Relaxed structures: HfV3P2

In HfV3P2, every Hf atom was replaced by Mn, Zr or Ta. Each began in the structure of HfV3P2, and the atoms and the lattice relaxed within its symmetry.

HfV3P2 (I4mm), relaxed in HSE12s (our DFT code):
{"group": "I4mm", "cell": {"a": 3.53, "c": 13.24}, "sites": [["Hf", "2a", 0, 0, 0.9981], ["P", "2a", 0, 0, 0.1862], ["P", "2a", 0, 0, 0.4471], ["V", "2a", 0, 0, 0.6457], ["V", "4b", 0, 0.5, 0.3152]]}

HfV3P2 (I4mm), relaxed in LDA (SIESTA):
{"group": "I4mm", "cell": {"a": 3.496, "c": 13.156}, "sites": [["Hf", "2a", 0, 0, 0.9964], ["P", "2a", 0, 0, 0.1856], ["P", "2a", 0, 0, 0.4498], ["V", "2a", 0, 0, 0.6454], ["V", "4b", 0, 0.5, 0.3152]]}

MnV3P2 (I4mm), spin-polarized, relaxed in PBEsol (our DFT code):
{"group": "I4mm", "cell": {"a": 3.413, "c": 12.634}, "sites": [["Mn", "2a", 0, 0, 0.9949], ["P", "2a", 0, 0, 0.1779], ["P", "2a", 0, 0, 0.4582], ["V", "2a", 0, 0, 0.6396], ["V", "4b", 0, 0.5, 0.3185]]}

MnV3P2 (I4mm), spin-polarized, relaxed in MS-B86bl (VASP):
{"group": "I4mm", "cell": {"a": 3.471, "c": 12.762}, "sites": [["Mn", "2a", 0, 0, 0.9952], ["P", "2a", 0, 0, 0.1798], ["P", "2a", 0, 0, 0.4563], ["V", "2a", 0, 0, 0.64], ["V", "4b", 0, 0.5, 0.3182]]}

MnV3P2 (I4mm), spin-polarized, relaxed in HSE06 (our DFT code) (doubtful):
{"group": "I4mm", "cell": {"a": 3.489, "c": 12.978}, "sites": [["Mn", "2a", 0, 0, 0.9948], ["P", "2a", 0, 0, 0.1816], ["P", "2a", 0, 0, 0.4518], ["V", "2a", 0, 0, 0.6441], ["V", "4b", 0, 0.5, 0.3177]]}

MnV3P2 (I4mm), spin-polarized, relaxed in LDA (SIESTA):
{"group": "I4mm", "cell": {"a": 3.384, "c": 12.578}, "sites": [["Mn", "2a", 0, 0, 0.994], ["P", "2a", 0, 0, 0.177], ["P", "2a", 0, 0, 0.4593], ["V", "2a", 0, 0, 0.6399], ["V", "4b", 0, 0.5, 0.3187]]}

ZrV3P2 (I4mm), relaxed in PBEsol (our DFT code):
{"group": "I4mm", "cell": {"a": 3.535, "c": 13.296}, "sites": [["P", "2a", 0, 0, 0.1868], ["P", "2a", 0, 0, 0.4474], ["V", "2a", 0, 0, 0.6476], ["V", "4b", 0, 0.5, 0.3147], ["Zr", "2a", 0, 0, 0.9966]]}

ZrV3P2 (I4mm), relaxed in MS-B86bl (VASP):
{"group": "I4mm", "cell": {"a": 3.572, "c": 13.378}, "sites": [["P", "2a", 0, 0, 0.1865], ["P", "2a", 0, 0, 0.4472], ["V", "2a", 0, 0, 0.6479], ["V", "4b", 0, 0.5, 0.3147], ["Zr", "2a", 0, 0, 0.9966]]}

ZrV3P2 (I4mm), relaxed in HSE06 (our DFT code):
{"group": "I4mm", "cell": {"a": 3.549, "c": 13.302}, "sites": [["P", "2a", 0, 0, 0.1867], ["P", "2a", 0, 0, 0.4461], ["V", "2a", 0, 0, 0.6476], ["V", "4b", 0, 0.5, 0.3148], ["Zr", "2a", 0, 0, 0.9975]]}

ZrV3P2 (I4mm), relaxed in HSE12s (our DFT code):
{"group": "I4mm", "cell": {"a": 3.539, "c": 13.32}, "sites": [["P", "2a", 0, 0, 0.1867], ["P", "2a", 0, 0, 0.4455], ["V", "2a", 0, 0, 0.6473], ["V", "4b", 0, 0.5, 0.3148], ["Zr", "2a", 0, 0, 0.9984]]}

ZrV3P2 (I4mm), relaxed in LDA (SIESTA):
{"group": "I4mm", "cell": {"a": 3.513, "c": 13.246}, "sites": [["P", "2a", 0, 0, 0.1863], ["P", "2a", 0, 0, 0.448], ["V", "2a", 0, 0, 0.6475], ["V", "4b", 0, 0.5, 0.3146], ["Zr", "2a", 0, 0, 0.9967]]}

TaV3P2 (I4mm), relaxed in PBEsol (our DFT code):
{"group": "I4mm", "cell": {"a": 3.486, "c": 12.976}, "sites": [["P", "2a", 0, 0, 0.1846], ["P", "2a", 0, 0, 0.4518], ["Ta", "2a", 0, 0, 0.9951], ["V", "2a", 0, 0, 0.6434], ["V", "4b", 0, 0.5, 0.3164]]}

TaV3P2 (I4mm), relaxed in MS-B86bl (VASP):
{"group": "I4mm", "cell": {"a": 3.511, "c": 13.055}, "sites": [["P", "2a", 0, 0, 0.1844], ["P", "2a", 0, 0, 0.4518], ["Ta", "2a", 0, 0, 0.9953], ["V", "2a", 0, 0, 0.6422], ["V", "4b", 0, 0.5, 0.317]]}

TaV3P2 (I4mm), relaxed in HSE06 (our DFT code):
{"group": "I4mm", "cell": {"a": 3.487, "c": 13.023}, "sites": [["P", "2a", 0, 0, 0.1847], ["P", "2a", 0, 0, 0.4509], ["Ta", "2a", 0, 0, 0.9964], ["V", "2a", 0, 0, 0.6429], ["V", "4b", 0, 0.5, 0.3164]]}

TaV3P2 (I4mm), relaxed in HSE12s (our DFT code):
{"group": "I4mm", "cell": {"a": 3.474, "c": 13.037}, "sites": [["P", "2a", 0, 0, 0.1846], ["P", "2a", 0, 0, 0.4506], ["Ta", "2a", 0, 0, 0.9974], ["V", "2a", 0, 0, 0.6424], ["V", "4b", 0, 0.5, 0.3163]]}

TaV3P2 (I4mm), relaxed in LDA (SIESTA):
{"group": "I4mm", "cell": {"a": 3.463, "c": 12.933}, "sites": [["P", "2a", 0, 0, 0.1841], ["P", "2a", 0, 0, 0.4522], ["Ta", "2a", 0, 0, 0.9952], ["V", "2a", 0, 0, 0.6434], ["V", "4b", 0, 0.5, 0.3163]]}
